Relaxed structures from a DFT study of B on Ge's site in SiGe (F-43m)

They can include metastable forms and reference structures, such as a clean host or a free molecule. Learned potentials proposed many of the starting structures, and made any amorphous part.

A periodic cell (BGe127Si128, charge -1), relaxed in HSE06:
256
Lattice="-11.1025 11.1025 11.1025 11.1025 -11.1025 11.1025 11.1025 11.1025 -11.1025" pbc="T T T"
Si 9.734 9.714 -9.714
Ge 8.334 8.331 -8.331
Si 12.489 9.713 -6.958
Si 9.714 6.939 -6.939
Si 6.943 9.712 -6.941
Ge 8.326 5.551 -5.551
Ge 13.88 5.574 -5.575
Ge 11.106 8.331 -5.558
Ge 8.35 11.105 -5.575
Ge 5.553 13.88 -5.553
Ge 5.553 8.324 -5.55
Si 9.706 4.159 -4.159
Si 15.264 4.177 -4.177
Si 6.934 6.931 -4.159
Si 12.487 6.94 -4.168
Si 4.163 9.713 -4.163
Si 9.716 9.712 -4.168
Si 6.952 12.489 -4.177
Si 4.165 15.271 -4.162
Si 4.152 4.123 -4.124
Ge 8.314 2.771 -2.772
Ge 13.879 2.783 -2.783
Ge 5.546 5.539 -2.772
Ge 11.099 5.55 -2.778
Ge 2.775 8.323 -2.775
Ge 8.325 8.324 -2.778
Ge 5.558 11.104 -2.783
Ge 2.774 13.882 -2.774
Ge 2.79 2.709 -2.71
Si 9.707 1.384 -1.385
Si 15.266 1.391 -1.391
Si 6.898 4.123 -1.378
Si 12.488 4.163 -1.388
Si 4.159 6.931 -1.385
Si 9.7 6.925 -1.387
Si 6.938 9.713 -1.388
Si 12.486 9.711 -1.389
Si 4.166 12.491 -1.391
Si 1.391 15.274 -1.384
Si 3.981 1.205 -1.206
B 2.777 -0.001 0
Ge 8.311 0 -0.001
Ge 13.877 0 0
Ge 19.445 0 0
Ge 0.067 2.708 0.014
Ge 5.485 2.709 -0.015
Ge 11.099 2.774 0
Ge 16.657 2.775 0.001
Ge 2.775 5.534 -0.001
Ge 8.302 5.527 -0.002
Ge 13.877 5.551 0
Ge 0 8.323 0
Ge 5.549 8.323 0
Ge 11.094 8.319 -0.001
Ge 2.775 11.102 0
Ge 8.326 11.102 0
Ge 0 13.882 0
Ge 5.55 13.882 0
Ge 2.775 16.67 0
Ge 0.066 19.496 -0.015
Si 3.981 -1.206 1.205
Si 1.571 1.204 1.205
Si 9.706 -1.385 1.384
Si 15.266 -1.391 1.391
Si 6.92 1.388 1.389
Si 12.489 1.391 1.391
Si 18.049 1.384 1.384
Si -1.347 4.122 1.377
Si 4.164 4.143 1.388
Si 9.71 4.161 1.39
Si 15.267 4.163 1.389
Si 1.391 6.93 1.384
Si 6.936 6.934 1.39
Si 12.489 6.939 1.39
Si -1.388 9.713 1.388
Si 4.166 9.713 1.391
Si 9.714 9.714 1.39
Si 1.384 12.491 1.391
Si 6.938 12.492 1.388
Si -1.387 15.271 1.39
Si 4.159 15.274 1.384
Si 1.387 18.061 1.389
Ge 2.79 -2.71 2.71
Ge 0.066 0.014 2.709
Ge 5.485 -0.015 2.71
Ge 2.761 2.708 2.709
Ge 8.315 -2.771 2.771
Ge 13.879 -2.783 2.783
Ge 11.099 0 2.774
Ge 16.656 0 2.775
Ge -2.764 2.771 2.771
Ge 8.319 2.771 2.771
Ge 13.876 2.783 2.783
Ge 0.004 5.538 2.77
Ge 5.546 5.543 2.771
Ge 11.1 5.552 2.778
Ge -2.775 8.324 2.777
Ge 2.775 8.323 2.774
Ge 8.327 8.324 2.778
Ge -0.008 11.103 2.783
Ge 5.558 11.101 2.783
Ge -2.777 13.88 2.778
Ge 2.775 13.881 2.775
Ge 0.004 16.661 2.771
Si 4.152 -4.123 4.123
Si 6.898 -1.378 4.123
Si -1.348 1.377 4.123
Si 4.164 1.388 4.144
Si 1.397 4.122 4.122
Si 9.706 -4.159 4.159
Si 15.264 -4.177 4.177
Si 12.488 -1.388 4.163
Si 9.71 1.39 4.162
Si 15.267 1.388 4.163
Si -4.156 4.159 4.159
Si 6.939 4.163 4.163
Si 12.491 4.177 4.178
Si -1.384 6.931 4.158
Si 4.165 6.934 4.161
Si 9.718 6.943 4.171
Si -4.166 9.712 4.167
Si 1.387 9.712 4.163
Si 6.952 9.716 4.177
Si -1.402 12.489 4.177
Si 4.164 12.492 4.163
Si -4.168 15.262 4.171
Si 1.385 15.27 4.162
Ge 5.546 -2.772 5.539
Ge 11.099 -2.778 5.55
Ge 2.775 -0.001 5.535
Ge 8.303 -0.002 5.528
Ge 0.004 2.77 5.539
Ge 5.546 2.771 5.544
Ge 2.773 5.527 5.527
Ge -0.003 8.324 5.549
Ge 8.326 -5.551 5.551
Ge 13.88 -5.575 5.574
Ge 13.877 0 5.551
Ge 11.1 2.778 5.553
Ge -2.775 5.55 5.55
Ge 8.327 5.552 5.552
Ge 13.875 5.575 5.575
Ge -5.556 8.331 5.558
Ge 5.553 8.324 5.552
Ge 11.106 8.332 5.563
Ge -2.8 11.104 5.574
Ge 2.775 11.102 5.551
Ge 8.35 11.1 5.575
Ge -5.556 13.874 5.563
Ge -0.003 13.88 5.552
Ge 5.553 13.88 5.55
Si 9.714 -6.939 6.939
Si 6.934 -4.16 6.931
Si 12.487 -4.168 6.941
Si 4.159 -1.385 6.931
Si 9.7 -1.387 6.925
Si 1.39 1.384 6.931
Si 6.937 1.39 6.935
Si 12.489 1.39 6.939
Si -1.384 4.159 6.931
Si 4.165 4.161 6.934
Si 9.718 4.171 6.944
Si -4.163 6.939 6.938
Si 1.389 6.925 6.925
Si 6.946 6.943 6.943
Si -1.392 9.712 6.94
Si 4.165 9.714 6.939
Si 1.386 12.491 6.939
Si 6.943 12.492 6.941
Si 12.5 6.98 6.98
Si -6.938 9.714 6.958
Si 9.755 9.725 6.98
Si -4.204 12.48 6.979
Ge 8.334 -8.331 8.331
Ge 5.553 -5.55 8.325
Ge 11.106 -5.559 8.331
Ge 2.775 -2.775 8.324
Ge 8.325 -2.778 8.324
Ge 0 0 8.324
Ge 5.55 -0.001 8.324
Ge 11.094 -0.001 8.319
Ge -2.775 2.778 8.324
Ge 2.774 2.774 8.323
Ge 8.327 2.778 8.325
Ge -0.003 5.55 8.324
Ge -5.556 5.558 8.331
Ge 5.553 5.552 8.324
Ge 11.106 5.563 8.332
Ge -2.783 8.331 8.33
Ge 2.774 8.319 8.319
Ge 8.338 8.331 8.331
Ge -0.004 11.102 8.327
Ge 5.554 11.102 8.328
Ge -8.341 8.393 8.393
Ge -5.617 11.116 8.392
Si 9.734 -9.714 9.714
Si 12.489 -6.959 9.713
Si 6.943 -6.941 9.713
Si 4.163 -4.164 9.713
Si 9.716 -4.168 9.712
Si 6.938 -1.389 9.713
Si 12.486 -1.389 9.711
Si -1.389 1.388 9.713
Si 4.166 1.391 9.714
Si 9.714 1.39 9.714
Si -4.166 4.168 9.712
Si 1.387 4.163 9.713
Si 6.952 4.177 9.716
Si -1.393 6.941 9.712
Si 4.165 6.939 9.714
Si -6.938 6.958 9.713
Si 9.755 6.98 9.725
Si -4.183 9.713 9.713
Si 1.387 9.711 9.711
Si 6.946 9.718 9.718
Si -9.531 9.897 9.898
Ge 8.35 -5.575 11.105
Ge 5.558 -2.783 11.104
Ge 2.775 0 11.102
Ge 8.326 0 11.102
Ge -0.008 2.783 11.103
Ge 5.558 2.783 11.101
Ge -2.8 5.575 11.104
Ge 2.775 5.551 11.102
Ge 8.35 5.575 11.1
Ge -0.004 8.328 11.102
Ge 5.554 8.328 11.102
Ge -5.617 8.393 11.117
Si 6.952 -4.178 12.489
Si 4.166 -1.391 12.491
Si 1.384 1.391 12.491
Si 6.938 1.388 12.492
Si -1.403 4.177 12.489
Si 4.163 4.163 12.492
Si 1.386 6.939 12.491
Si 6.943 6.941 12.492
Si -4.205 6.979 12.48
Ge 5.553 -5.553 13.88
Ge 2.775 -2.775 13.881
Ge 0 0 13.881
Ge 5.55 0 13.881
Ge -2.778 2.778 13.88
Ge 2.775 2.775 13.881
Ge -5.556 5.563 13.874
Ge -0.003 5.553 13.88
Ge 5.553 5.55 13.88
Si 4.165 -4.162 15.27
Si 1.391 -1.384 15.274
Si -1.387 1.39 15.27
Si 4.16 1.384 15.273
Si -4.168 4.171 15.262
Si 1.385 4.162 15.27
Ge 2.775 0 16.669
Ge 0.004 2.771 16.661
Si 1.387 1.389 18.061
Ge 0.066 -0.015 19.496

A periodic cell (BGe127Si128, charge -1), relaxed in DD-r2SCAN (7.7% exact exchange):
256
Lattice="-11.077 11.077 11.077 11.077 -11.077 11.077 11.077 11.077 -11.077" pbc="T T T"
Si 9.711 9.691 -9.691
Ge 8.314 8.312 -8.311
Si 9.691 6.922 -6.922
Si 6.927 9.69 -6.925
Si 12.46 9.691 -6.942
Ge 13.848 5.561 -5.561
Ge 8.33 11.079 -5.561
Ge 8.306 5.537 -5.537
Ge 5.54 8.305 -5.537
Ge 11.08 8.312 -5.545
Ge 5.541 13.848 -5.54
Si 15.229 4.167 -4.167
Si 12.459 6.925 -4.158
Si 4.154 9.69 -4.154
Si 9.693 9.69 -4.158
Si 6.936 12.46 -4.167
Si 4.156 15.235 -4.152
Si 4.143 4.114 -4.114
Si 9.684 4.149 -4.149
Si 6.918 6.915 -4.149
Ge 8.295 2.764 -2.764
Ge 13.847 2.776 -2.776
Ge 5.533 5.527 -2.764
Ge 11.074 5.537 -2.771
Ge 2.769 8.304 -2.768
Ge 8.306 8.305 -2.771
Ge 5.545 11.078 -2.776
Ge 2.769 13.849 -2.768
Ge 2.783 2.705 -2.705
Si 9.684 1.381 -1.381
Si 15.231 1.388 -1.387
Si 6.883 4.114 -1.374
Si 12.459 4.154 -1.385
Si 4.15 6.915 -1.381
Si 9.678 6.91 -1.383
Si 6.922 9.69 -1.385
Si 12.458 9.689 -1.385
Si 4.156 12.462 -1.387
Si 1.388 15.239 -1.381
Si 3.974 1.205 -1.205
B 2.769 0 0
Ge 8.292 0 0
Ge 13.846 0 0
Ge 19.4 0 0
Ge 0.064 2.705 0.014
Ge 5.474 2.705 -0.014
Ge 11.073 2.768 0
Ge 16.618 2.768 0
Ge 2.769 5.523 0
Ge 8.284 5.515 -0.002
Ge 13.846 5.538 0
Ge 0 8.304 0
Ge 5.537 8.304 0
Ge 11.069 8.301 -0.001
Ge 2.769 11.077 0
Ge 8.307 11.077 0
Ge 0 13.849 0
Ge 5.537 13.849 0
Ge 2.769 16.631 0
Ge 0.064 19.449 -0.014
Si 3.974 -1.205 1.205
Si 1.564 1.205 1.205
Si 9.684 -1.381 1.381
Si 15.231 -1.388 1.388
Si 6.904 1.386 1.386
Si 12.46 1.388 1.388
Si 18.007 1.381 1.381
Si -1.345 4.114 1.375
Si 4.155 4.135 1.386
Si 9.688 4.152 1.387
Si 15.232 4.154 1.385
Si 1.388 6.915 1.381
Si 6.921 6.919 1.387
Si 12.461 6.923 1.387
Si -1.385 9.69 1.385
Si 4.156 9.691 1.388
Si 9.692 9.692 1.387
Si 1.381 12.462 1.388
Si 6.922 12.463 1.385
Si -1.384 15.235 1.387
Si 4.15 15.239 1.381
Si 1.383 18.019 1.386
Ge 2.783 -2.705 2.705
Ge 0.064 0.014 2.705
Ge 5.474 -0.014 2.705
Ge 2.755 2.705 2.705
Ge 8.295 -2.765 2.765
Ge 13.847 -2.776 2.777
Ge 11.073 0 2.769
Ge 16.618 0 2.769
Ge -2.758 2.764 2.765
Ge 8.3 2.765 2.766
Ge 13.845 2.776 2.777
Ge 0.004 5.527 2.765
Ge 5.534 5.531 2.766
Ge 11.075 5.54 2.772
Ge -2.768 8.305 2.771
Ge 2.769 8.304 2.768
Ge 8.309 8.306 2.772
Ge -0.008 11.078 2.777
Ge 5.545 11.076 2.777
Ge -2.771 13.848 2.772
Ge 2.769 13.849 2.768
Ge 0.003 16.622 2.766
Si 4.143 -4.114 4.114
Si 9.684 -4.149 4.149
Si 6.883 -1.374 4.114
Si -1.345 1.374 4.114
Si 4.155 1.386 4.135
Si -4.147 4.149 4.149
Si 1.394 4.114 4.114
Si -1.381 6.915 4.149
Si 15.229 -4.167 4.168
Si 12.459 -1.385 4.154
Si 9.688 1.387 4.152
Si 15.232 1.385 4.154
Si 6.923 4.154 4.155
Si 12.463 4.167 4.168
Si 4.156 6.919 4.152
Si 9.696 6.928 4.162
Si -4.156 9.69 4.158
Si 1.384 9.69 4.154
Si 6.936 9.694 4.168
Si -1.399 12.46 4.168
Si 4.154 12.463 4.154
Si -4.159 15.226 4.162
Si 1.382 15.235 4.152
Ge 8.306 -5.538 5.538
Ge 5.533 -2.765 5.527
Ge 11.074 -2.771 5.537
Ge 2.769 0 5.523
Ge 8.284 -0.002 5.516
Ge 13.846 0 5.539
Ge 0.004 2.764 5.527
Ge 5.534 2.765 5.532
Ge 11.075 2.772 5.54
Ge -2.769 5.537 5.538
Ge 2.767 5.515 5.516
Ge 8.308 5.539 5.54
Ge -5.543 8.312 5.546
Ge -0.002 8.305 5.537
Ge 5.541 8.306 5.54
Ge 2.769 11.077 5.539
Ge -0.003 13.848 5.54
Ge 5.54 13.849 5.537
Ge 13.848 -5.562 5.562
Ge 13.844 5.561 5.562
Ge 11.081 8.312 5.551
Ge -2.793 11.079 5.562
Ge 8.33 11.075 5.562
Ge -5.544 13.841 5.551
Si 9.691 -6.923 6.923
Si 12.459 -4.158 6.925
Si 6.918 -4.149 6.915
Si 4.15 -1.381 6.916
Si 9.678 -1.383 6.91
Si 1.388 1.381 6.916
Si 6.921 1.387 6.919
Si 12.461 1.386 6.923
Si -1.381 4.149 6.915
Si 4.156 4.152 6.919
Si 9.696 4.162 6.928
Si -4.154 6.922 6.923
Si 1.386 6.91 6.91
Si 6.931 6.928 6.928
Si -6.922 9.691 6.942
Si -1.389 9.69 6.925
Si 4.155 9.692 6.923
Si 1.382 12.462 6.923
Si 6.927 12.464 6.925
Si 12.471 6.963 6.963
Si 9.732 9.702 6.963
Si -4.194 12.451 6.963
Ge 8.314 -8.312 8.312
Ge 5.54 -5.537 8.305
Ge 11.08 -5.546 8.312
Ge 2.769 -2.768 8.305
Ge 8.306 -2.771 8.305
Ge 0 0 8.305
Ge 5.537 0 8.305
Ge 11.069 -0.001 8.301
Ge -2.768 2.771 8.305
Ge 2.769 2.768 8.305
Ge 8.309 2.772 8.306
Ge -5.543 5.545 8.312
Ge -0.003 5.537 8.305
Ge 5.541 5.54 8.306
Ge 11.081 5.55 8.313
Ge -2.777 8.312 8.312
Ge 2.768 8.301 8.301
Ge 8.319 8.312 8.313
Ge -0.004 11.077 8.309
Ge 5.541 11.077 8.309
Ge -8.322 8.372 8.372
Ge -5.603 11.091 8.372
Si 9.711 -9.691 9.691
Si 6.927 -6.925 9.69
Si 12.46 -6.942 9.691
Si 4.154 -4.154 9.691
Si 9.693 -4.158 9.69
Si 6.922 -1.385 9.691
Si 12.458 -1.386 9.69
Si -1.385 1.385 9.691
Si 4.156 1.388 9.692
Si 9.692 1.386 9.692
Si -4.156 4.158 9.69
Si 1.384 4.154 9.691
Si 6.936 4.167 9.694
Si -6.922 6.942 9.691
Si -1.389 6.925 9.69
Si 4.155 6.923 9.692
Si 9.732 6.963 9.703
Si -4.173 9.691 9.691
Si 1.383 9.689 9.69
Si 6.93 9.696 9.696
Si -9.513 9.872 9.872
Ge 8.33 -5.562 11.079
Ge 5.545 -2.777 11.078
Ge 2.769 0 11.077
Ge 8.307 0 11.077
Ge -0.008 2.776 11.078
Ge 5.545 2.776 11.076
Ge 2.769 5.538 11.077
Ge -2.793 5.561 11.079
Ge 8.33 5.561 11.075
Ge -0.004 8.309 11.077
Ge 5.541 8.309 11.077
Ge -5.603 8.372 11.091
Si 6.936 -4.167 12.46
Si 4.156 -1.388 12.463
Si 1.381 1.388 12.463
Si 6.922 1.385 12.464
Si -1.399 4.167 12.46
Si 4.154 4.154 12.464
Si 1.382 6.923 12.462
Si 6.927 6.925 12.464
Si -4.194 6.963 12.452
Ge 5.541 -5.54 13.848
Ge 2.769 -2.768 13.85
Ge 0 0 13.85
Ge 5.537 0 13.85
Ge -2.771 2.772 13.848
Ge 2.769 2.768 13.85
Ge -0.003 5.54 13.848
Ge 5.54 5.537 13.849
Ge -5.544 5.55 13.842
Si 4.156 -4.152 15.235
Si 1.388 -1.381 15.239
Si -1.384 1.387 15.235
Si 4.15 1.381 15.239
Si -4.159 4.162 15.226
Si 1.382 4.152 15.235
Ge 2.769 0 16.631
Ge 0.003 2.765 16.623
Si 1.383 1.386 18.019
Ge 0.064 -0.014 19.449

A periodic cell (BGe127Si128, charge -1), relaxed in r2SCAN:
256
Lattice="-11.0935 11.0935 11.0935 11.0935 -11.0935 11.0935 11.0935 11.0935 -11.0935" pbc="T T T"
Si 9.725 9.705 -9.705
Ge 8.327 8.324 -8.324
Si 12.478 9.705 -6.952
Si 9.706 6.933 -6.933
Si 6.937 9.704 -6.935
Ge 13.868 5.57 -5.57
Ge 11.097 8.324 -5.553
Ge 8.343 11.095 -5.57
Ge 8.319 5.546 -5.546
Ge 5.548 8.317 -5.545
Ge 5.549 13.869 -5.548
Si 9.698 4.155 -4.155
Si 15.252 4.174 -4.173
Si 6.928 6.925 -4.155
Si 12.477 6.935 -4.164
Si 4.16 9.705 -4.16
Si 9.708 9.704 -4.164
Si 6.946 12.479 -4.173
Si 4.162 15.258 -4.158
Si 4.149 4.12 -4.12
Ge 8.308 2.769 -2.768
Ge 13.867 2.78 -2.78
Ge 5.541 5.535 -2.768
Ge 11.09 5.545 -2.775
Ge 2.773 8.317 -2.772
Ge 8.318 8.317 -2.775
Ge 5.553 11.094 -2.78
Ge 2.773 13.87 -2.772
Ge 2.787 2.708 -2.708
Si 9.698 1.383 -1.383
Si 15.254 1.39 -1.39
Si 6.893 4.12 -1.376
Si 12.478 4.16 -1.387
Si 4.156 6.926 -1.383
Si 9.693 6.92 -1.385
Si 6.933 9.705 -1.387
Si 12.476 9.704 -1.387
Si 4.163 12.481 -1.39
Si 1.39 15.261 -1.383
Si 3.979 1.206 -1.206
B 2.773 0 0
Ge 8.304 0 0
Ge 13.866 0 0
Ge 19.429 0 0
Ge 0.064 2.708 0.014
Ge 5.481 2.708 -0.014
Ge 11.09 2.772 0
Ge 16.643 2.772 0
Ge 2.773 5.531 0
Ge 8.296 5.523 -0.002
Ge 13.866 5.547 0
Ge 0 8.317 0
Ge 5.545 8.317 0
Ge 11.086 8.313 -0.001
Ge 2.773 11.093 0
Ge 8.319 11.093 0
Ge 0 13.87 0
Ge 5.545 13.87 0
Ge 2.773 16.656 0
Ge 0.064 19.478 -0.014
Si 3.979 -1.206 1.206
Si 1.567 1.206 1.206
Si 9.698 -1.383 1.383
Si 15.254 -1.39 1.39
Si 6.914 1.388 1.388
Si 12.479 1.39 1.39
Si 18.034 1.383 1.383
Si -1.347 4.12 1.377
Si 4.161 4.141 1.388
Si 9.702 4.158 1.389
Si 15.255 4.16 1.387
Si 1.39 6.925 1.383
Si 6.931 6.929 1.389
Si 12.479 6.933 1.389
Si -1.387 9.705 1.387
Si 4.163 9.706 1.39
Si 9.706 9.706 1.389
Si 1.383 12.481 1.39
Si 6.933 12.482 1.387
Si -1.386 15.258 1.389
Si 4.156 15.261 1.383
Si 1.385 18.046 1.388
Ge 2.787 -2.709 2.709
Ge 0.064 0.014 2.709
Ge 5.482 -0.014 2.709
Ge 2.759 2.708 2.709
Ge 8.308 -2.769 2.769
Ge 13.867 -2.781 2.781
Ge 11.09 0 2.773
Ge 16.643 0 2.773
Ge -2.762 2.768 2.769
Ge 8.313 2.769 2.77
Ge 13.865 2.781 2.781
Ge 0.004 5.535 2.769
Ge 5.542 5.54 2.77
Ge 11.091 5.548 2.776
Ge -2.772 8.317 2.775
Ge 2.773 8.317 2.773
Ge 8.321 8.318 2.776
Ge -0.008 11.094 2.781
Ge 5.553 11.092 2.781
Ge -2.775 13.869 2.776
Ge 2.773 13.87 2.773
Ge 0.003 16.647 2.77
Si 4.149 -4.12 4.12
Si 6.893 -1.377 4.12
Si -1.347 1.376 4.12
Si 4.161 1.388 4.141
Si 1.397 4.12 4.12
Si 9.698 -4.156 4.156
Si 15.252 -4.174 4.174
Si 12.478 -1.387 4.16
Si 9.702 1.389 4.159
Si 15.255 1.387 4.16
Si -4.153 4.155 4.156
Si 6.933 4.16 4.161
Si 12.481 4.174 4.174
Si -1.383 6.925 4.156
Si 4.162 6.929 4.159
Si 9.711 6.938 4.168
Si -4.162 9.704 4.164
Si 1.386 9.705 4.16
Si 6.946 9.708 4.174
Si -1.401 12.479 4.174
Si 4.16 12.482 4.16
Si -4.165 15.249 4.168
Si 1.384 15.258 4.159
Ge 8.319 -5.546 5.546
Ge 5.541 -2.769 5.535
Ge 11.09 -2.775 5.545
Ge 2.773 0 5.531
Ge 8.296 -0.002 5.524
Ge 13.866 0 5.547
Ge 0.004 2.768 5.535
Ge 5.542 2.769 5.54
Ge 11.091 2.776 5.548
Ge -2.773 5.546 5.546
Ge 2.771 5.523 5.524
Ge 8.32 5.548 5.548
Ge -0.002 8.317 5.545
Ge 5.549 8.318 5.548
Ge 2.773 11.093 5.547
Ge -0.003 13.869 5.548
Ge 5.548 13.869 5.545
Ge 13.868 -5.57 5.57
Ge 13.864 5.57 5.57
Ge -5.551 8.324 5.554
Ge 11.098 8.325 5.559
Ge -2.797 11.095 5.57
Ge 8.343 11.092 5.57
Ge -5.552 13.862 5.559
Si 9.706 -6.933 6.933
Si 6.928 -4.156 6.926
Si 12.477 -4.164 6.935
Si 4.156 -1.383 6.926
Si 9.693 -1.385 6.92
Si 1.39 1.383 6.926
Si 6.931 1.389 6.929
Si 12.479 1.389 6.934
Si -1.383 4.155 6.926
Si 4.162 4.158 6.929
Si 9.711 4.168 6.938
Si -4.16 6.933 6.933
Si 1.388 6.92 6.92
Si 6.941 6.938 6.938
Si -1.391 9.704 6.935
Si 4.161 9.706 6.934
Si 1.384 12.48 6.934
Si 6.937 12.483 6.935
Si 12.49 6.973 6.974
Si -6.933 9.705 6.953
Si 9.746 9.717 6.974
Si -4.201 12.47 6.974
Ge 8.327 -8.324 8.324
Ge 11.097 -5.554 8.324
Ge 5.548 -5.545 8.318
Ge 2.773 -2.772 8.317
Ge 8.318 -2.775 8.318
Ge 0 0 8.317
Ge 5.545 0 8.317
Ge 11.086 -0.001 8.313
Ge -2.772 2.775 8.318
Ge 2.773 2.772 8.317
Ge 8.321 2.776 8.318
Ge -0.003 5.545 8.317
Ge 5.549 5.548 8.318
Ge -5.551 5.554 8.324
Ge 11.098 5.559 8.325
Ge -2.781 8.324 8.324
Ge 2.772 8.313 8.313
Ge 8.332 8.325 8.325
Ge -0.004 11.094 8.321
Ge 5.549 11.093 8.321
Ge -8.334 8.385 8.385
Ge -5.612 11.107 8.385
Si 9.725 -9.706 9.706
Si 12.478 -6.953 9.706
Si 6.937 -6.935 9.704
Si 4.16 -4.16 9.705
Si 9.708 -4.164 9.704
Si 6.933 -1.387 9.705
Si 12.476 -1.388 9.704
Si -1.387 1.387 9.705
Si 4.163 1.39 9.706
Si 9.706 1.388 9.707
Si -4.162 4.164 9.704
Si 1.386 4.16 9.705
Si 6.946 4.174 9.708
Si -1.392 6.935 9.704
Si 4.161 6.933 9.707
Si -6.933 6.952 9.706
Si 9.746 6.973 9.717
Si -4.18 9.705 9.706
Si 1.385 9.704 9.704
Si 6.941 9.71 9.711
Si -9.527 9.887 9.887
Ge 8.343 -5.57 11.096
Ge 5.553 -2.781 11.095
Ge 2.773 0 11.094
Ge 8.32 0 11.094
Ge -0.008 2.78 11.095
Ge 5.553 2.781 11.093
Ge 2.773 5.547 11.094
Ge -2.797 5.57 11.096
Ge 8.343 5.57 11.092
Ge -0.004 8.321 11.094
Ge 5.55 8.321 11.093
Ge -5.612 8.385 11.107
Si 6.946 -4.174 12.479
Si 4.163 -1.39 12.481
Si 1.383 1.39 12.481
Si 6.933 1.387 12.482
Si -1.401 4.174 12.479
Si 4.16 4.16 12.482
Si 1.384 6.933 12.481
Si 6.937 6.935 12.483
Si -4.201 6.973 12.47
Ge 5.549 -5.548 13.869
Ge 2.773 -2.772 13.87
Ge 0 0 13.87
Ge 5.545 0 13.87
Ge -2.775 2.776 13.869
Ge 2.773 2.772 13.87
Ge -0.003 5.548 13.869
Ge 5.548 5.545 13.87
Ge -5.552 5.559 13.862
Si -4.165 4.168 15.249
Si 4.162 -4.159 15.258
Si 1.39 -1.383 15.262
Si -1.386 1.389 15.258
Si 4.156 1.383 15.261
Si 1.384 4.158 15.258
Ge 0.003 2.769 16.647
Ge 2.773 0 16.656
Si 1.385 1.388 18.046
Ge 0.064 -0.014 19.478
